Relaxed structures: P-62m Pd2Si(10-10) on Cmce BaB2Se6(001)

6 cells of Pd2Si(10-10) on 3 of BaB2Se6(001), with [0001] along [1-10]; the film is strained by −0.2% and −3.6% in the plane and +2.8% along its normal. The learned potential PET-MAD placed the film on the substrate, for up to three pairs of terminations. DFT then relaxed up to 6 Å on each side of the interface, with the rest of the substrate held and the rest of the film rigid, and the same atoms of each slab alone.

The interface (24 B, 12 Ba, 108 Pd, 72 Se and 54 Si atoms), relaxed in r2SCAN+rVV10:
270
Lattice="6.8294 0 0 0.6461 19.0756 0 0 0 50.4" pbc="T T F"
Se 4.136 3.942 7.298
Se 6.627 10.3 7.298
Se 2.29 16.659 7.298
Se 3.715 0.757 7.663
Se 0.425 3.172 7.658
Se 6.207 7.116 7.663
Se 2.917 9.531 7.658
Se 1.869 13.474 7.663
Se 5.408 15.889 7.658
B 3.567 2.515 8.666
B 5.671 3.95 8.665
B 6.059 8.874 8.666
B 1.333 10.308 8.665
B 1.722 15.233 8.666
B 3.825 16.667 8.665
Ba 6.807 0.021 9.032
Ba 2.469 6.38 9.032
Ba 4.961 12.739 9.032
Se 1.799 2.913 9.586
Se 5.94 5.74 9.59
Se 4.29 9.272 9.586
Se 1.602 12.099 9.59
Se 6.782 15.63 9.586
Se 4.094 18.457 9.59
Se 4.979 2.708 10.193
Se 0.642 9.066 10.193
Se 3.134 15.425 10.193
Se 2.931 5.715 12.424
Se 5.423 12.073 12.424
Se 1.085 18.432 12.424
Se 1.148 2.506 12.888
Se 6.569 6.204 12.888
Se 3.64 8.864 12.888
Se 2.232 12.562 12.888
Se 6.132 15.223 12.888
Se 4.723 18.921 12.888
B 1.059 0.723 13.863
Ba 4.661 3.179 13.863
B 1.433 5.636 13.863
B 3.551 7.081 13.863
Ba 0.323 9.538 13.863
B 3.925 11.995 13.863
B 6.043 13.44 13.863
Ba 2.815 15.896 13.863
B 6.416 18.353 13.863
Se 2.752 0.155 14.837
Se 1.344 3.853 14.837
Se 5.244 6.513 14.837
Se 3.836 10.211 14.837
Se 0.906 12.872 14.837
Se 6.327 16.57 14.837
Se 6.39 0.644 15.301
Se 2.053 7.002 15.301
Se 4.544 13.361 15.301
Se 4.221 3.823 17.574
Se 6.713 10.182 17.574
Se 2.376 16.54 17.574
Se 3.512 0.673 18.038
Se 0.583 3.334 18.038
Se 6.004 7.032 18.038
Se 3.075 9.693 18.038
Se 1.667 13.39 18.038
Se 5.567 16.051 18.038
Ba 0 0 19.012
B 3.602 2.457 19.012
B 5.72 3.902 19.012
Ba 2.492 6.359 19.012
B 6.093 8.815 19.012
B 1.382 10.26 19.012
Ba 4.984 12.717 19.012
B 1.756 15.174 19.012
B 3.874 16.619 19.012
Se 1.909 3.025 19.986
Se 5.809 5.685 19.986
Se 4.4 9.383 19.986
Se 1.471 12.044 19.986
Se 6.892 15.742 19.986
Se 3.963 18.402 19.986
Se 5.1 2.535 20.45
Se 0.762 8.894 20.45
Se 3.254 15.252 20.45
Se 5.324 11.978 22.753
Se 1.212 18.248 22.815
Se 2.769 5.542 22.958
Se 3.765 8.723 23.026
Se 1.595 2.276 23.053
Se 6.28 15.069 23.101
Se 2.12 12.281 23.284
Se 4.867 18.545 23.277
Se 6.382 5.911 23.397
Ba 7.032 9.443 23.843
Ba 2.961 15.734 23.815
Ba 4.669 2.973 23.977
B 1.31 0.63 24.072
B 3.437 7.094 24.134
B 6.024 13.372 24.102
B 3.865 11.842 24.211
B 6.578 18.144 24.254
B 1.281 5.502 24.389
Se 2.976 0.114 25.281
Se 3.896 10.082 25.266
Se 0.842 12.837 25.283
Se 4.994 6.453 25.393
Se 1.839 7.196 25.444
Se 6.866 16.404 25.36
Se 6.512 0.633 25.476
Se 0.991 3.79 25.508
Se 4.44 13.415 25.492
Pd 3.898 5.164 27.445
Pd 0.602 11.442 27.384
Pd 4.099 17.882 27.438
Pd 0.912 18.033 27.416
Pd 0.311 5.272 27.535
Pd 4.043 11.699 27.484
Si 2.073 3.654 27.708
Si 5.934 16.359 27.655
Si 2.399 9.968 27.755
Si 5.625 9.957 27.76
Si 2.405 16.265 27.796
Pd 5.41 1.241 27.913
Pd 1.948 1.262 27.925
Si 5.536 3.578 27.887
Pd 2.331 7.585 27.908
Pd 5.465 7.599 27.878
Pd 2.272 13.921 27.939
Pd 5.891 13.934 27.892
Pd 0.546 9.287 29.305
Pd 4.183 15.66 29.336
Pd 3.729 2.929 29.423
Si 0.437 6.853 29.437
Si 0.243 0.519 29.541
Si 3.613 0.471 29.455
Pd 3.968 9.334 29.546
Si 4.072 13.223 29.478
Pd 0.692 15.668 29.477
Pd 0.375 2.959 29.559
Si 3.89 6.886 29.588
Si 0.638 13.224 29.55
Pd 5.943 17.918 29.612
Pd 2.162 5.209 29.667
Pd 5.513 5.178 29.747
Pd 2.297 11.544 29.673
Pd 5.776 11.54 29.687
Pd 2.505 17.873 29.698
Pd 2.126 7.755 31.049
Pd 2.013 1.355 31.103
Pd 5.349 1.371 31.06
Pd 5.676 7.751 31.078
Pd 2.439 14.119 31.062
Pd 5.763 14.107 31.08
Si 2.106 3.7 31.519
Si 2.289 10.061 31.537
Si 5.741 10.061 31.536
Si 2.514 16.411 31.544
Si 5.946 16.432 31.509
Si 5.468 3.675 31.556
Pd 4.27 18.307 31.841
Pd 0.44 5.621 31.87
Pd 3.833 5.725 31.906
Pd 4.041 11.989 31.859
Pd 0.643 12.053 31.886
Pd 0.825 18.383 31.872
Pd 0.307 2.388 33.076
Pd 3.722 2.388 33.076
Pd 0.523 8.747 33.076
Pd 3.937 8.747 33.076
Pd 0.738 15.105 33.076
Pd 4.153 15.105 33.076
Si 1.976 0.523 33.404
Si 5.39 0.523 33.404
Si 2.191 6.882 33.404
Si 5.606 6.882 33.404
Si 2.406 13.241 33.404
Si 5.821 13.241 33.404
Pd 2.082 4.526 33.779
Pd 5.497 4.526 33.779
Pd 2.297 10.885 33.779
Pd 5.712 10.885 33.779
Pd 2.513 17.243 33.779
Pd 5.927 17.243 33.779
Pd 2.007 2.022 35.322
Pd 5.422 2.022 35.322
Si 0.346 3.713 35.322
Si 3.76 3.713 35.322
Pd 0.446 6.193 35.32
Pd 3.861 6.193 35.32
Pd 2.222 8.381 35.322
Pd 5.637 8.381 35.322
Si 0.561 10.072 35.322
Si 3.976 10.072 35.322
Pd 0.661 12.552 35.32
Pd 4.076 12.552 35.32
Pd 2.438 14.74 35.322
Pd 5.852 14.74 35.322
Si 0.776 16.43 35.322
Si 4.191 16.43 35.322
Pd 0.877 18.91 35.32
Pd 4.292 18.91 35.32
Pd 2.083 4.53 36.862
Pd 5.498 4.53 36.862
Pd 2.299 10.889 36.862
Pd 5.713 10.889 36.862
Pd 2.514 17.247 36.862
Pd 5.929 17.247 36.862
Si 1.977 0.524 37.24
Si 5.392 0.524 37.24
Si 2.192 6.882 37.24
Si 5.607 6.882 37.24
Si 2.408 13.241 37.24
Si 5.822 13.241 37.24
Pd 0.308 2.391 37.568
Pd 3.722 2.391 37.568
Pd 0.523 8.75 37.568
Pd 3.938 8.75 37.568
Pd 0.739 15.108 37.568
Pd 4.153 15.108 37.568
Pd 0.417 5.629 38.766
Pd 3.831 5.629 38.766
Pd 0.632 11.988 38.766
Pd 4.047 11.988 38.766
Pd 0.847 18.346 38.766
Pd 4.262 18.346 38.766
Si 2.078 3.692 39.117
Si 5.493 3.692 39.117
Si 2.294 10.05 39.117
Si 5.708 10.05 39.117
Si 2.509 16.409 39.117
Si 5.924 16.409 39.117
Pd 1.976 1.367 39.542
Pd 5.39 1.367 39.542
Pd 2.191 7.725 39.542
Pd 5.606 7.725 39.542
Pd 2.406 14.084 39.542
Pd 5.821 14.084 39.542
Pd 2.11 5.208 40.951
Pd 5.525 5.208 40.951
Pd 2.326 11.566 40.951
Pd 5.74 11.566 40.951
Pd 2.541 17.925 40.951
Pd 5.956 17.925 40.951
Si 0.229 0.533 41.132
Si 3.644 0.533 41.132
Pd 0.329 2.967 41.138
Pd 3.744 2.967 41.138
Si 0.445 6.891 41.132
Si 3.859 6.891 41.132
Pd 0.544 9.326 41.138
Pd 3.959 9.326 41.138
Si 0.66 13.25 41.132
Si 4.075 13.25 41.132
Pd 0.76 15.684 41.138
Pd 4.174 15.684 41.138
Pd 1.963 1.263 42.676
Pd 5.378 1.263 42.676
Pd 2.179 7.622 42.676
Pd 5.593 7.622 42.676
Pd 2.394 13.98 42.676
Pd 5.809 13.98 42.676
Si 2.079 3.638 42.87
Si 5.494 3.638 42.87
Si 2.295 9.996 42.87
Si 5.709 9.996 42.87
Si 2.51 16.355 42.87
Si 5.925 16.355 42.87
Pd 0.393 5.263 43.143
Pd 3.808 5.263 43.143
Pd 0.609 11.622 43.143
Pd 4.024 11.622 43.143
Pd 0.824 17.981 43.143
Pd 4.239 17.981 43.143

The strained slab of P-62m Pd2Si(10-10) alone (108 Pd and 54 Si atoms), relaxed in r2SCAN+rVV10:
162
Lattice="6.8294 0 0 0.6461 19.0756 0 0 0 28.8" pbc="T T F"
Pd 0.395 5.194 6.609
Pd 3.811 5.24 6.614
Pd 0.61 11.537 6.619
Pd 4.028 11.627 6.598
Pd 4.241 17.892 6.62
Pd 0.828 17.987 6.6
Si 2.126 3.591 6.863
Si 5.449 3.591 6.861
Si 2.354 9.957 6.866
Si 5.652 9.955 6.86
Si 2.448 16.313 6.862
Si 5.99 16.312 6.866
Pd 2.026 1.229 7.061
Pd 5.327 1.234 7.071
Pd 2.25 7.597 7.067
Pd 5.534 7.594 7.067
Pd 5.89 13.95 7.063
Pd 2.325 13.954 7.072
Pd 0.332 2.942 8.492
Si 0.449 6.846 8.527
Pd 0.542 9.301 8.479
Si 4.082 13.214 8.541
Pd 4.177 15.658 8.472
Si 0.237 0.497 8.558
Si 3.647 0.484 8.633
Si 0.663 13.203 8.649
Pd 3.739 2.952 8.655
Si 3.865 6.853 8.655
Pd 3.959 9.309 8.679
Pd 0.756 15.668 8.686
Pd 2.109 5.165 8.796
Pd 5.529 5.159 8.797
Pd 2.328 11.522 8.794
Pd 5.742 11.518 8.797
Pd 2.543 17.874 8.799
Pd 5.959 17.881 8.795
Pd 1.944 1.369 10.167
Pd 5.427 1.371 10.168
Pd 2.139 7.728 10.165
Pd 5.663 7.725 10.169
Pd 2.458 14.084 10.17
Pd 5.775 14.085 10.167
Si 2.081 3.685 10.639
Si 5.509 3.686 10.639
Si 2.293 10.044 10.639
Si 5.727 10.042 10.638
Si 2.525 16.401 10.64
Si 5.921 16.403 10.64
Pd 0.422 5.62 10.97
Pd 3.842 5.69 10.982
Pd 0.642 12.035 10.976
Pd 4.053 11.988 10.974
Pd 0.855 18.361 10.977
Pd 4.271 18.386 10.975
Pd 0.314 2.386 12.174
Pd 3.728 2.386 12.174
Pd 0.529 8.744 12.174
Pd 3.943 8.744 12.174
Pd 0.744 15.103 12.174
Pd 4.159 15.103 12.174
Si 1.982 0.521 12.502
Si 5.397 0.521 12.502
Si 2.197 6.879 12.502
Si 5.612 6.879 12.502
Si 2.413 13.238 12.502
Si 5.827 13.238 12.502
Pd 2.088 4.524 12.878
Pd 5.503 4.524 12.878
Pd 2.303 10.882 12.878
Pd 5.718 10.882 12.878
Pd 2.519 17.241 12.878
Pd 5.933 17.241 12.878
Pd 2.013 2.02 14.421
Pd 5.428 2.02 14.421
Si 0.352 3.711 14.42
Si 3.766 3.711 14.42
Pd 0.452 6.191 14.418
Pd 3.867 6.191 14.418
Pd 2.229 8.379 14.421
Pd 5.643 8.379 14.421
Si 0.567 10.069 14.42
Si 3.982 10.069 14.42
Pd 0.668 12.549 14.418
Pd 4.082 12.549 14.418
Pd 2.444 14.737 14.421
Pd 5.859 14.737 14.421
Si 0.782 16.428 14.42
Si 4.197 16.428 14.42
Pd 0.883 18.908 14.418
Pd 4.298 18.908 14.418
Pd 2.09 4.527 15.96
Pd 5.504 4.527 15.96
Pd 2.305 10.886 15.96
Pd 5.72 10.886 15.96
Pd 2.52 17.245 15.96
Pd 5.935 17.245 15.96
Si 1.983 0.521 16.338
Si 5.398 0.521 16.338
Si 2.199 6.88 16.338
Si 5.613 6.88 16.338
Si 2.414 13.238 16.338
Si 5.828 13.238 16.338
Pd 0.314 2.389 16.667
Pd 3.729 2.389 16.667
Pd 0.529 8.747 16.667
Pd 3.944 8.747 16.667
Pd 0.745 15.106 16.667
Pd 4.159 15.106 16.667
Pd 0.423 5.627 17.864
Pd 3.837 5.627 17.864
Pd 0.638 11.985 17.864
Pd 4.053 11.985 17.864
Pd 0.854 18.344 17.864
Pd 4.268 18.344 17.864
Si 2.084 3.689 18.216
Si 5.499 3.689 18.216
Si 2.3 10.048 18.216
Si 5.715 10.048 18.216
Si 2.515 16.406 18.216
Si 5.93 16.406 18.216
Pd 1.982 1.364 18.641
Pd 5.397 1.364 18.641
Pd 2.197 7.723 18.641
Pd 5.612 7.723 18.641
Pd 2.413 14.081 18.641
Pd 5.827 14.081 18.641
Pd 2.117 5.205 20.049
Pd 5.531 5.205 20.049
Pd 2.332 11.564 20.049
Pd 5.747 11.564 20.049
Pd 2.547 17.922 20.049
Pd 5.962 17.922 20.049
Si 0.235 0.53 20.23
Si 3.65 0.53 20.23
Pd 0.335 2.965 20.236
Pd 3.75 2.965 20.236
Si 0.451 6.889 20.23
Si 3.865 6.889 20.23
Pd 0.55 9.323 20.236
Pd 3.965 9.323 20.236
Si 0.666 13.247 20.23
Si 4.081 13.247 20.23
Pd 0.766 15.682 20.236
Pd 4.181 15.682 20.236
Pd 1.97 1.261 21.774
Pd 5.384 1.261 21.774
Pd 2.185 7.619 21.774
Pd 5.6 7.619 21.774
Pd 2.4 13.978 21.774
Pd 5.815 13.978 21.774
Si 2.085 3.635 21.968
Si 5.5 3.635 21.968
Si 2.301 9.994 21.968
Si 5.715 9.994 21.968
Si 2.516 16.352 21.968
Si 5.931 16.352 21.968
Pd 0.4 5.261 22.241
Pd 3.814 5.261 22.241
Pd 0.615 11.62 22.241
Pd 4.03 11.62 22.241
Pd 0.83 17.978 22.241
Pd 4.245 17.978 22.241

The interface (24 B, 12 Ba, 108 Pd, 72 Se and 54 Si atoms), relaxed in r2SCAN+rVV10:
270
Lattice="6.8294 0 0 0.6461 19.0756 0 0 0 50.4" pbc="T T F"
Se 4.136 3.942 7.314
Se 6.627 10.3 7.314
Se 2.29 16.659 7.314
Se 3.715 0.757 7.68
Se 0.425 3.172 7.674
Se 6.207 7.116 7.68
Se 2.917 9.531 7.674
Se 1.869 13.474 7.68
Se 5.408 15.889 7.674
B 3.567 2.515 8.683
B 5.671 3.95 8.681
B 6.059 8.874 8.683
B 1.333 10.308 8.681
B 1.722 15.233 8.683
B 3.825 16.667 8.681
Ba 6.807 0.021 9.049
Ba 2.469 6.38 9.049
Ba 4.961 12.739 9.049
Se 1.799 2.913 9.603
Se 5.94 5.74 9.606
Se 4.29 9.272 9.603
Se 1.602 12.099 9.606
Se 6.782 15.63 9.603
Se 4.094 18.457 9.606
Se 4.979 2.708 10.21
Se 0.642 9.066 10.21
Se 3.134 15.425 10.21
Se 2.931 5.715 12.441
Se 5.423 12.073 12.441
Se 1.085 18.432 12.441
Se 1.148 2.506 12.905
Se 6.569 6.204 12.905
Se 3.64 8.864 12.905
Se 2.232 12.562 12.905
Se 6.132 15.223 12.905
Se 4.723 18.921 12.905
B 1.059 0.723 13.879
Ba 4.661 3.179 13.879
B 1.433 5.636 13.879
B 3.551 7.081 13.879
Ba 0.323 9.538 13.879
B 3.925 11.995 13.879
B 6.043 13.44 13.879
Ba 2.815 15.896 13.879
B 6.416 18.353 13.879
Se 2.752 0.155 14.853
Se 1.344 3.853 14.853
Se 5.244 6.513 14.853
Se 3.836 10.211 14.853
Se 0.906 12.872 14.853
Se 6.327 16.57 14.853
Se 6.39 0.644 15.317
Se 2.053 7.002 15.317
Se 4.544 13.361 15.317
Se 4.221 3.823 17.59
Se 6.713 10.182 17.59
Se 2.376 16.54 17.59
Se 3.512 0.673 18.054
Se 0.583 3.334 18.054
Se 6.004 7.032 18.054
Se 3.075 9.693 18.054
Se 1.667 13.39 18.054
Se 5.567 16.051 18.054
Ba 0 0 19.028
B 3.602 2.457 19.028
B 5.72 3.902 19.028
Ba 2.492 6.359 19.028
B 6.093 8.815 19.028
B 1.382 10.26 19.028
Ba 4.984 12.717 19.028
B 1.756 15.174 19.028
B 3.874 16.619 19.028
Se 1.909 3.025 20.003
Se 5.809 5.685 20.003
Se 4.4 9.383 20.003
Se 1.471 12.044 20.003
Se 6.892 15.742 20.003
Se 3.963 18.402 20.003
Se 5.1 2.535 20.467
Se 0.762 8.894 20.467
Se 3.254 15.252 20.467
Se 5.296 12.318 22.815
Se 2.842 5.69 22.866
Se 1.205 18.461 22.891
Se 3.886 9.001 23.01
Se 1.989 12.533 23.139
Se 1.749 2.478 23.177
Se 6.469 6.09 23.278
Se 6.165 15.293 23.421
Se 4.921 18.744 23.445
Ba 2.844 15.81 23.785
Ba 4.845 3.173 23.932
B 3.557 7.264 23.995
Ba 7.04 9.827 23.96
B 1.375 0.831 24.102
B 3.679 12.07 24.078
B 1.341 5.718 24.324
B 5.907 13.539 24.369
B 6.635 18.356 24.401
Se 3.782 10.282 25.085
Se 5.057 6.584 25.221
Se 1.929 7.458 25.187
Se 2.912 0.141 25.416
Se 6.862 16.599 25.484
Se 6.596 0.835 25.616
Se 0.661 12.951 25.591
Se 4.163 13.493 25.59
Se 0.957 4.186 25.683
Pd 5.724 7.88 27.32
Pd 4.948 1.516 27.426
Pd 2.045 1.636 27.45
Pd 2.019 14.179 27.454
Pd 5.867 14.162 27.491
Pd 1.815 7.774 27.572
Pd 0.43 11.591 27.748
Pd 3.953 17.995 27.707
Si 2.194 4.048 27.753
Pd 3.858 12.009 27.841
Si 5.913 16.603 27.792
Si 5.018 3.841 27.896
Pd 6.911 5.367 27.93
Si 2.291 10.093 27.882
Si 5.388 10.127 27.861
Si 2.08 16.521 27.858
Pd 3.772 5.886 28.043
Pd 0.72 18.547 27.956
Pd 4.016 15.451 29.162
Pd 0.145 2.697 29.27
Pd 3.816 8.83 29.393
Pd 0.368 9.192 29.357
Pd 3.561 2.584 29.515
Pd 0.548 15.35 29.465
Si 1.739 0.824 29.646
Si 5.695 7.157 29.574
Si 5.332 0.853 29.67
Si 5.546 13.538 29.715
Si 2.38 13.556 29.677
Si 1.983 7.179 29.794
Pd 1.958 4.845 30.03
Pd 2.232 11.221 30.022
Pd 5.467 11.222 30.04
Pd 2.341 17.57 30.041
Pd 5.748 17.607 29.984
Pd 5.298 4.845 30.122
Pd 3.48 0.192 31.534
Pd 0.5 12.908 31.5
Pd 0.038 0.124 31.574
Pd 1.784 2.33 31.604
Pd 5.313 2.354 31.61
Si 3.587 4.014 31.644
Si 0.197 4.057 31.58
Pd 0.3 6.498 31.567
Pd 3.667 6.543 31.65
Pd 2.029 8.74 31.613
Pd 5.526 8.688 31.578
Si 3.828 10.345 31.626
Si 0.397 10.465 31.559
Pd 3.894 12.858 31.627
Pd 2.341 15.088 31.572
Pd 5.618 15.074 31.59
Si 0.597 16.728 31.6
Si 4.036 16.823 31.58
Pd 1.921 4.888 33.126
Pd 5.336 4.888 33.126
Pd 2.137 11.247 33.126
Pd 5.551 11.247 33.126
Pd 2.352 17.605 33.126
Pd 5.767 17.605 33.126
Si 1.815 0.882 33.503
Si 5.229 0.882 33.503
Si 2.03 7.241 33.503
Si 5.445 7.241 33.503
Si 2.245 13.599 33.503
Si 5.66 13.599 33.503
Pd 0.146 2.749 33.832
Pd 3.56 2.749 33.832
Pd 0.361 9.108 33.832
Pd 3.776 9.108 33.832
Pd 0.576 15.466 33.832
Pd 3.991 15.466 33.832
Pd 0.253 5.926 35.095
Pd 3.668 5.926 35.095
Pd 0.468 12.284 35.095
Pd 3.883 12.284 35.095
Pd 0.684 18.643 35.095
Pd 4.098 18.643 35.095
Si 1.921 4.061 35.422
Si 5.336 4.061 35.422
Si 2.137 10.419 35.422
Si 5.551 10.419 35.422
Si 2.352 16.778 35.422
Si 5.767 16.778 35.422
Pd 1.812 1.705 35.798
Pd 5.227 1.705 35.798
Pd 2.027 8.064 35.798
Pd 5.442 8.064 35.798
Pd 2.243 14.422 35.798
Pd 5.657 14.422 35.798
Si 0.076 0.892 37.341
Si 3.49 0.892 37.341
Pd 0.176 3.372 37.339
Pd 3.591 3.372 37.339
Pd 1.953 5.56 37.341
Pd 5.367 5.56 37.341
Si 0.291 7.25 37.341
Si 3.706 7.25 37.341
Pd 0.392 9.731 37.339
Pd 3.806 9.731 37.339
Pd 2.168 11.919 37.341
Pd 5.583 11.919 37.341
Si 0.506 13.609 37.341
Si 3.921 13.609 37.341
Pd 0.607 16.089 37.339
Pd 4.022 16.089 37.339
Pd 2.383 18.277 37.341
Pd 5.798 18.277 37.341
Pd 1.814 1.71 38.886
Pd 5.228 1.71 38.886
Pd 2.029 8.069 38.886
Pd 5.444 8.069 38.886
Pd 2.244 14.427 38.886
Pd 5.659 14.427 38.886
Si 1.925 4.068 39.235
Si 5.34 4.068 39.235
Si 2.14 10.426 39.235
Si 5.555 10.426 39.235
Si 2.356 16.785 39.235
Si 5.771 16.785 39.235
Pd 0.253 5.922 39.547
Pd 3.668 5.922 39.547
Pd 0.468 12.28 39.547
Pd 3.883 12.28 39.547
Pd 0.684 18.639 39.547
Pd 4.098 18.639 39.547
Pd 0.153 2.801 40.821
Pd 3.568 2.801 40.821
Pd 0.368 9.159 40.821
Pd 3.783 9.159 40.821
Pd 0.584 15.518 40.821
Pd 3.998 15.518 40.821
Si 1.81 0.964 41.197
Si 5.224 0.964 41.197
Si 2.025 7.323 41.197
Si 5.44 7.323 41.197
Si 2.241 13.681 41.197
Si 5.655 13.681 41.197
Pd 1.932 4.931 41.51
Pd 5.347 4.931 41.51
Pd 2.147 11.289 41.51
Pd 5.562 11.289 41.51
Pd 2.363 17.648 41.51
Pd 5.777 17.648 41.51
Pd 0.076 0.319 42.787
Pd 3.49 0.319 42.787
Pd 0.291 6.678 42.787
Pd 3.706 6.678 42.787
Pd 0.506 13.036 42.787
Pd 3.921 13.036 42.787
Si 0.191 4.21 43.037
Si 3.606 4.21 43.037
Si 0.406 10.569 43.037
Si 3.821 10.569 43.037
Si 0.622 16.927 43.037
Si 4.036 16.927 43.037
Pd 1.868 2.571 43.11
Pd 5.282 2.571 43.11
Pd 2.083 8.929 43.11
Pd 5.498 8.929 43.11
Pd 2.298 15.288 43.11
Pd 5.713 15.288 43.11

The strained slab of P-62m Pd2Si(10-10) alone (108 Pd and 54 Si atoms), relaxed in r2SCAN+rVV10:
162
Lattice="6.8294 0 0 0.6461 19.0756 0 0 0 28.8" pbc="T T F"
Pd 2.109 1.642 6.563
Pd 5.029 1.593 6.583
Pd 1.889 7.994 6.559
Pd 5.666 7.979 6.563
Pd 2.05 14.287 6.585
Pd 5.935 14.368 6.554
Si 5.147 3.939 7.003
Si 2.156 3.986 6.982
Si 2.266 10.325 6.976
Si 5.426 10.286 6.999
Si 2.154 16.629 6.994
Si 5.988 16.714 6.958
Pd 0.227 5.538 7.146
Pd 0.404 11.878 7.123
Pd 3.942 12.234 7.146
Pd 4.035 18.169 7.074
Pd 3.71 5.922 7.195
Pd 0.757 18.649 7.173
Pd 0.196 2.797 8.337
Pd 4.038 15.509 8.348
Pd 3.803 8.973 8.496
Pd 0.409 9.226 8.492
Pd 3.597 2.68 8.643
Pd 0.608 15.4 8.629
Si 1.803 0.858 8.723
Si 1.999 7.22 8.744
Si 5.586 7.202 8.738
Si 5.629 13.576 8.711
Si 5.406 0.891 8.766
Si 2.437 13.604 8.771
Pd 1.998 4.894 9.224
Pd 5.315 4.881 9.245
Pd 2.237 11.271 9.201
Pd 5.498 11.252 9.244
Pd 2.344 17.605 9.234
Pd 5.827 17.634 9.188
Pd 3.512 0.2 10.684
Pd 1.798 2.321 10.707
Pd 5.359 2.351 10.723
Si 0.221 4.067 10.692
Pd 0.304 6.519 10.688
Pd 2.055 8.7 10.708
Pd 5.53 8.697 10.704
Si 3.832 10.349 10.75
Si 0.433 10.443 10.694
Pd 0.525 12.909 10.667
Pd 5.644 15.043 10.701
Pd 2.371 15.078 10.717
Si 4.072 16.806 10.684
Pd 0.07 0.139 10.781
Si 3.62 4.001 10.77
Pd 3.712 6.547 10.783
Pd 3.914 12.873 10.812
Si 0.627 16.713 10.75
Pd 1.946 4.867 12.25
Pd 5.361 4.867 12.25
Pd 2.161 11.226 12.25
Pd 5.576 11.226 12.25
Pd 2.377 17.584 12.25
Pd 5.791 17.584 12.25
Si 1.839 0.861 12.628
Si 5.254 0.861 12.628
Si 2.055 7.219 12.628
Si 5.469 7.219 12.628
Si 2.27 13.578 12.628
Si 5.685 13.578 12.628
Pd 0.17 2.728 12.956
Pd 3.585 2.728 12.956
Pd 0.386 9.087 12.956
Pd 3.8 9.087 12.956
Pd 0.601 15.445 12.956
Pd 4.016 15.445 12.956
Pd 0.278 5.904 14.219
Pd 3.692 5.904 14.219
Pd 0.493 12.263 14.219
Pd 3.907 12.263 14.219
Pd 0.708 18.622 14.219
Pd 4.123 18.622 14.219
Si 1.946 4.04 14.547
Si 5.361 4.04 14.547
Si 2.161 10.398 14.547
Si 5.576 10.398 14.547
Si 2.377 16.757 14.547
Si 5.791 16.757 14.547
Pd 1.837 1.684 14.923
Pd 5.251 1.684 14.923
Pd 2.052 8.043 14.923
Pd 5.467 8.043 14.923
Pd 2.267 14.401 14.923
Pd 5.682 14.401 14.923
Si 0.1 0.871 16.465
Si 3.515 0.871 16.465
Pd 0.201 3.351 16.464
Pd 3.615 3.351 16.464
Pd 1.977 5.539 16.466
Pd 5.392 5.539 16.466
Si 0.316 7.229 16.465
Si 3.73 7.229 16.465
Pd 0.416 9.71 16.464
Pd 3.831 9.71 16.464
Pd 2.193 11.898 16.466
Pd 5.607 11.898 16.466
Si 0.531 13.588 16.465
Si 3.946 13.588 16.465
Pd 0.632 16.068 16.464
Pd 4.046 16.068 16.464
Pd 2.408 18.256 16.466
Pd 5.823 18.256 16.466
Pd 1.838 1.689 18.011
Pd 5.253 1.689 18.011
Pd 2.054 8.047 18.011
Pd 5.468 8.047 18.011
Pd 2.269 14.406 18.011
Pd 5.684 14.406 18.011
Si 1.95 4.046 18.36
Si 5.364 4.046 18.36
Si 2.165 10.405 18.36
Si 5.58 10.405 18.36
Si 2.381 16.764 18.36
Si 5.795 16.764 18.36
Pd 0.278 5.901 18.671
Pd 3.692 5.901 18.671
Pd 0.493 12.259 18.671
Pd 3.908 12.259 18.671
Pd 0.708 18.618 18.671
Pd 4.123 18.618 18.671
Pd 0.178 2.779 19.946
Pd 3.592 2.779 19.946
Pd 0.393 9.138 19.946
Pd 3.808 9.138 19.946
Pd 0.608 15.496 19.946
Pd 4.023 15.496 19.946
Si 1.835 0.943 20.322
Si 5.249 0.943 20.322
Si 2.05 7.301 20.322
Si 5.465 7.301 20.322
Si 2.265 13.66 20.322
Si 5.68 13.66 20.322
Pd 1.957 4.91 20.635
Pd 5.371 4.91 20.635
Pd 2.172 11.268 20.635
Pd 5.587 11.268 20.635
Pd 2.387 17.627 20.635
Pd 5.802 17.627 20.635
Pd 0.1 0.298 21.912
Pd 3.515 0.298 21.912
Pd 0.316 6.656 21.912
Pd 3.73 6.656 21.912
Pd 0.531 13.015 21.912
Pd 3.946 13.015 21.912
Pd 1.892 2.55 22.235
Pd 5.307 2.55 22.235
Si 0.216 4.189 22.162
Si 3.63 4.189 22.162
Pd 2.108 8.908 22.235
Pd 5.522 8.908 22.235
Si 0.431 10.548 22.162
Si 3.846 10.548 22.162
Pd 2.323 15.267 22.235
Pd 5.738 15.267 22.235
Si 0.646 16.906 22.162
Si 4.061 16.906 22.162
